Relaxed structures: P-3m1 HfS2(0001) on Fm-3m Li2Se(111)

4 cells of HfS2(0001) on 3 of Li2Se(111), with [2-1-10] along [1-21]; the film is strained by +0.4% and +0.4% in the plane and −0.1% along its normal. The learned potential PET-MAD placed the film on the substrate, for up to three pairs of terminations. DFT then relaxed up to 6 Å on each side of the interface, with the rest of the substrate held and the rest of the film rigid, and the same atoms of each slab alone.

The interface (16 Hf, 36 Li, 32 S and 18 Se atoms), relaxed in r2SCAN+rVV10:
102
Lattice="0 7.292 0 -6.3151 -3.646 0 0 0 56" pbc="T T F"
Li -6.313 -3.645 7.18
Li -4.208 0.001 7.18
Li -2.103 3.648 7.18
Se -6.314 1.215 7.853
Se -2.104 1.215 7.853
Se -4.209 4.861 7.853
Li -6.311 -1.211 8.75
Li -2.101 -1.211 8.75
Li -4.206 2.435 8.75
Li -2.106 1.214 10.442
Li -4.211 4.86 10.442
Li -0.001 4.86 10.442
Se -2.108 -1.216 11.313
Se -4.213 2.43 11.313
Se -0.003 2.43 11.313
Li -4.21 0 12.155
Li 0 0 12.155
Li -2.105 3.646 12.155
Li -2.105 -1.215 13.873
Li -4.21 2.431 13.873
Li 0 2.431 13.873
Se -4.21 0 14.733
Se 0 0 14.733
Se -2.105 3.646 14.733
Li -4.21 -2.431 15.592
Li -2.105 1.215 15.592
Li 0 4.861 15.592
Li -4.21 0 17.311
Li 0 0 17.311
Li -2.105 3.646 17.311
Se -4.21 -2.431 18.17
Se -2.105 1.215 18.17
Se 0 4.861 18.17
Li -2.105 -1.215 19.029
Li -4.21 2.431 19.029
Li 0 2.431 19.029
Li -4.21 -2.431 20.748
Li -2.105 1.215 20.748
Li 0 4.861 20.748
Se -2.106 -1.216 21.598
Se -4.211 2.43 21.601
Se -0.001 2.43 21.601
Li -4.211 -0.002 22.473
Li -2.106 3.645 22.473
Li -0.002 7.29 22.472
Li -4.211 2.425 24.177
Li -0.001 2.426 24.174
Li -2.107 6.071 24.174
Se -4.202 -0.013 25.055
Se -2.105 3.653 25.054
Se -0.014 7.283 25.053
Li -6.309 1.201 25.843
Li -2.107 1.224 25.843
Li -4.223 4.851 25.841
S -5.304 0.539 28.436
S -2.136 2.353 28.434
S -5.291 4.187 28.437
S -2.136 6.005 28.427
Hf -3.187 0.534 29.874
Hf -0.032 2.359 29.874
Hf -3.191 4.187 29.877
Hf -0.035 6.004 29.879
S -4.24 -1.281 31.301
S -1.084 0.535 31.302
S -4.241 2.36 31.297
S -1.089 4.182 31.303
S -5.292 0.539 34.305
S -2.135 2.362 34.305
S -5.292 4.185 34.305
S -2.135 6.008 34.305
Hf -3.187 0.54 35.734
Hf -0.03 2.363 35.734
Hf -3.187 4.186 35.734
Hf -0.03 6.009 35.734
S -4.242 -1.282 37.162
S -1.084 0.541 37.162
S -4.242 2.364 37.162
S -1.084 4.187 37.162
S -5.292 0.539 40.185
S -2.135 2.362 40.185
S -5.292 4.185 40.185
S -2.135 6.008 40.185
Hf -3.187 0.54 41.614
Hf -0.03 2.363 41.614
Hf -3.187 4.186 41.614
Hf -0.03 6.009 41.614
S -4.242 -1.282 43.042
S -1.084 0.541 43.042
S -4.242 2.364 43.042
S -1.084 4.187 43.042
S -5.292 0.544 46.051
S -2.135 2.367 46.051
S -5.292 4.19 46.051
S -2.135 6.013 46.051
Hf -3.189 0.54 47.478
Hf -0.032 2.363 47.478
Hf -3.189 4.186 47.478
Hf -0.032 6.009 47.478
S -4.24 -1.278 48.906
S -1.082 0.545 48.906
S -4.24 2.368 48.906
S -1.082 4.191 48.906

The strained slab of P-3m1 HfS2(0001) alone (16 Hf and 32 S atoms), relaxed in r2SCAN+rVV10:
48
Lattice="0 7.292 0 -6.3151 -3.646 0 0 0 33.6" pbc="T T F"
S -5.3 0.52 6.573
S -2.142 2.344 6.574
S -5.299 4.167 6.573
S -2.142 5.99 6.573
Hf -3.191 0.518 8.002
Hf -0.033 2.342 8.002
Hf -3.191 4.163 8.001
Hf -0.033 5.987 8.002
S -4.247 -1.301 9.428
S -1.089 0.522 9.428
S -4.247 2.346 9.427
S -1.09 4.168 9.427
S -5.296 0.524 12.427
S -2.139 2.347 12.427
S -5.296 4.17 12.427
S -2.139 5.993 12.427
Hf -3.191 0.525 13.855
Hf -0.034 2.348 13.855
Hf -3.191 4.171 13.855
Hf -0.034 5.994 13.855
S -4.246 -1.298 15.284
S -1.088 0.526 15.284
S -4.246 2.349 15.284
S -1.088 4.172 15.284
S -5.296 0.524 18.306
S -2.139 2.347 18.306
S -5.296 4.17 18.306
S -2.139 5.993 18.306
Hf -3.191 0.525 19.735
Hf -0.034 2.348 19.735
Hf -3.191 4.171 19.735
Hf -0.034 5.994 19.735
S -4.246 -1.298 21.163
S -1.088 0.526 21.163
S -4.246 2.349 21.163
S -1.088 4.172 21.163
S -5.296 0.529 24.173
S -2.139 2.352 24.173
S -5.296 4.175 24.173
S -2.139 5.998 24.173
Hf -3.193 0.525 25.6
Hf -0.036 2.348 25.6
Hf -3.193 4.171 25.6
Hf -0.036 5.994 25.6
S -4.244 -1.293 27.027
S -1.086 0.53 27.027
S -4.244 2.353 27.027
S -1.086 4.176 27.027
